Relaxed surfaces of PdGa5 (I4/mcm)

Miller indices refer to the conventional cell with roughly a = 6.4 Å, c = 10.0 Å. A slab's termination, or an adsorbate's site, needn't be the most stable one. Unless it was free, the lattice is the bulk crystal's, which may come from another functional.

A (110) slab (20 Ga and 4 Pd atoms), relaxed in RPBE with the first 12 atoms held:
24
Lattice="6.907 0 0 -0.6047 6.8805 0 0 0 22.2479" pbc="T T F"
Ga 0 0 9.473
Pd 5.029 1.72 9.473
Ga 3.151 3.44 9.473
Pd 1.273 5.16 9.473
Ga 2.626 0.758 10.443
Ga 0.525 2.682 10.443
Ga 5.201 0.247 11.805
Ga 4.857 3.193 11.805
Ga 2.756 5.118 11.805
Ga -0.209 5.203 11.805
Ga 2.626 0.758 13.168
Ga 0.525 2.682 13.168
Ga 6.438 1.641 7.002
Ga 3.62 1.799 7.002
Ga 1.475 3.763 7.002
Ga 1.071 6.557 7.002
Ga 5.814 4.164 8.344
Ga 3.639 6.156 8.344
Pd 5.029 1.72 14.02
Pd 1.273 5.16 14.02
Ga 0.132 0.144 14.507
Ga 3.019 3.296 14.507
Ga 5.756 4.217 14.678
Ga 3.697 6.103 14.678

A (110) slab (20 Ga and 4 Pd atoms), relaxed in RPBE with the first 12 atoms held:
24
Lattice="6.907 0 0 -0.6047 6.8805 0 0 0 22.2479" pbc="T T F"
Ga 5.756 4.217 6.32
Ga 3.697 6.103 6.32
Ga 0.132 0.144 6.491
Ga 3.019 3.296 6.491
Pd 5.029 1.72 6.978
Pd 1.273 5.16 6.978
Ga 2.626 0.758 7.83
Ga 0.525 2.682 7.83
Ga 5.201 0.247 9.193
Ga 4.857 3.193 9.193
Ga 2.756 5.118 9.193
Ga -0.209 5.203 9.193
Ga 2.6 0.782 10.547
Ga 0.551 2.659 10.547
Pd 5.029 1.72 11.38
Pd 1.273 5.16 11.38
Ga 0.073 0.079 11.83
Ga 3.078 3.361 11.83
Ga 5.815 4.164 12.467
Ga 3.639 6.157 12.467
Ga 3.676 1.691 14.043
Ga 6.382 1.75 14.043
Ga 1.362 3.81 14.043
Ga 1.184 6.511 14.043

A (110) slab with C added as an adsorbate (1 C, 20 Ga and 4 Pd atoms), relaxed in RPBE with the first 12 atoms held:
25
Lattice="6.907 0 0 -0.6047 6.8805 0 0 0 22.2479" pbc="T T F"
Ga 6.438 1.641 5.752
Ga 3.62 1.799 5.752
Ga 1.475 3.763 5.752
Ga 1.071 6.557 5.752
Ga 5.814 4.164 7.094
Ga 3.639 6.156 7.094
Ga 0 0 8.223
Pd 5.029 1.72 8.223
Ga 3.151 3.44 8.223
Pd 1.273 5.16 8.223
Ga 2.626 0.758 9.193
Ga 0.525 2.682 9.193
Ga 5.168 0.257 10.503
Ga 4.877 3.197 10.502
Ga -0.211 5.182 10.502
Ga 2.743 5.15 10.503
Ga 2.52 0.855 12.042
Ga 0.601 2.612 12.05
Pd 5.012 1.733 12.73
Pd 1.259 5.176 12.73
Ga 3.467 3.814 12.911
Ga 5.957 6.533 12.911
Ga 6.168 3.84 14.015
C 4.712 5.174 13.991
Ga 3.255 6.509 14.017

A (110) slab with C added as an adsorbate (1 C, 20 Ga and 4 Pd atoms), relaxed in RPBE with the first 12 atoms held:
25
Lattice="6.907 0 0 -0.6047 6.8805 0 0 0 22.2479" pbc="T T F"
Ga 6.438 1.641 5.752
Ga 3.62 1.799 5.752
Ga 1.475 3.763 5.752
Ga 1.071 6.557 5.752
Ga 5.814 4.164 7.094
Ga 3.639 6.156 7.094
Ga 0 0 8.223
Pd 5.029 1.72 8.223
Ga 3.151 3.44 8.223
Pd 1.273 5.16 8.223
Ga 2.626 0.758 9.193
Ga 0.525 2.682 9.193
Ga 5.204 0.168 10.484
Ga 4.809 3.17 10.55
Ga 2.737 5.069 10.55
Ga -0.288 5.199 10.484
Ga 2.578 0.774 11.944
Ga 0.545 2.636 11.944
Pd 5.038 1.609 12.673
Pd 1.162 5.16 12.673
Ga 3.057 3.337 13.122
Ga 0.105 0.115 13.227
Ga 5.935 4.09 13.716
Ga 3.555 6.27 13.716
C 4.121 4.499 14.312

A (110) slab with CH3 added as an adsorbate (1 C, 20 Ga, 3 H and 4 Pd atoms), relaxed in RPBE with the first 12 atoms held:
28
Lattice="6.907 0 0 -0.6047 6.8805 0 0 0 22.2479" pbc="T T F"
Ga 6.438 1.641 5.752
Ga 3.62 1.799 5.752
Ga 1.475 3.763 5.752
Ga 1.071 6.557 5.752
Ga 5.814 4.164 7.094
Ga 3.639 6.156 7.094
Ga 0 0 8.223
Pd 5.029 1.72 8.223
Ga 3.151 3.44 8.223
Pd 1.273 5.16 8.223
Ga 2.626 0.758 9.193
Ga 0.525 2.682 9.193
Ga 5.192 0.245 10.521
Ga 4.816 3.265 10.493
Ga 2.757 5.129 10.521
Ga -0.286 5.236 10.493
Ga 2.452 0.916 11.926
Ga 0.401 2.794 12.082
Pd 4.932 1.798 12.681
Pd 1.185 5.249 12.679
Ga 6.83 0.074 13.074
Ga 3.069 3.509 13.071
Ga 3.568 6.22 13.464
Ga 5.739 4.232 13.932
C 5.916 4.062 15.947
H -0.168 3.369 16.17
H 4.986 3.667 16.378
H 6.138 5.04 16.394

A (110) slab with CH3 added as an adsorbate (1 C, 20 Ga, 3 H and 4 Pd atoms), relaxed in RPBE with the first 12 atoms held:
28
Lattice="6.907 0 0 -0.6047 6.8805 0 0 0 22.2479" pbc="T T F"
Ga 5.756 4.217 6.32
Ga 3.697 6.103 6.32
Ga 0.132 0.144 6.491
Ga 3.019 3.296 6.491
Pd 5.029 1.72 6.978
Pd 1.273 5.16 6.978
Ga 2.626 0.758 7.83
Ga 0.525 2.682 7.83
Ga 5.201 0.247 9.193
Ga 4.857 3.193 9.193
Ga 2.756 5.118 9.193
Ga -0.209 5.203 9.193
Ga 2.564 0.733 10.514
Ga 0.488 2.624 10.535
Pd 4.978 1.664 11.422
Ga 3.132 3.454 11.49
Pd 1.194 5.183 11.501
Ga 0.144 0.234 12.054
Ga 5.742 4.183 12.47
Ga 3.633 6.148 12.47
Ga 1.264 3.145 13.524
Ga 3.559 1.709 13.828
Ga 1.286 6.555 14.024
Ga 6.105 1.677 14.255
C 0.917 5.755 15.848
H -0.021 5.188 15.868
H 1.749 5.108 16.161
H 0.842 6.597 16.553

A (110) slab (20 Ga and 4 Pd atoms), relaxed in RPBE with the first 12 atoms held:
24
Lattice="6.907 0 0 -0.6047 6.8805 0 0 0 22.2479" pbc="T T F"
Ga 6.438 1.641 5.752
Ga 3.62 1.799 5.752
Ga 1.475 3.763 5.752
Ga 1.071 6.557 5.752
Ga 5.814 4.164 7.094
Ga 3.639 6.156 7.094
Ga 0 0 8.223
Pd 5.029 1.72 8.223
Ga 3.151 3.44 8.223
Pd 1.273 5.16 8.223
Ga 2.626 0.758 9.193
Ga 0.525 2.682 9.193
Ga 5.234 0.227 10.52
Ga 4.825 3.214 10.523
Ga 2.78 5.087 10.519
Ga -0.233 5.233 10.523
Ga 2.584 0.796 11.903
Ga 0.57 2.641 11.901
Pd 5.031 1.718 12.72
Pd 1.275 5.159 12.719
Ga 0.132 0.14 13.345
Ga 3.023 3.296 13.344
Ga 5.756 4.217 13.302
Ga 3.707 6.094 13.287
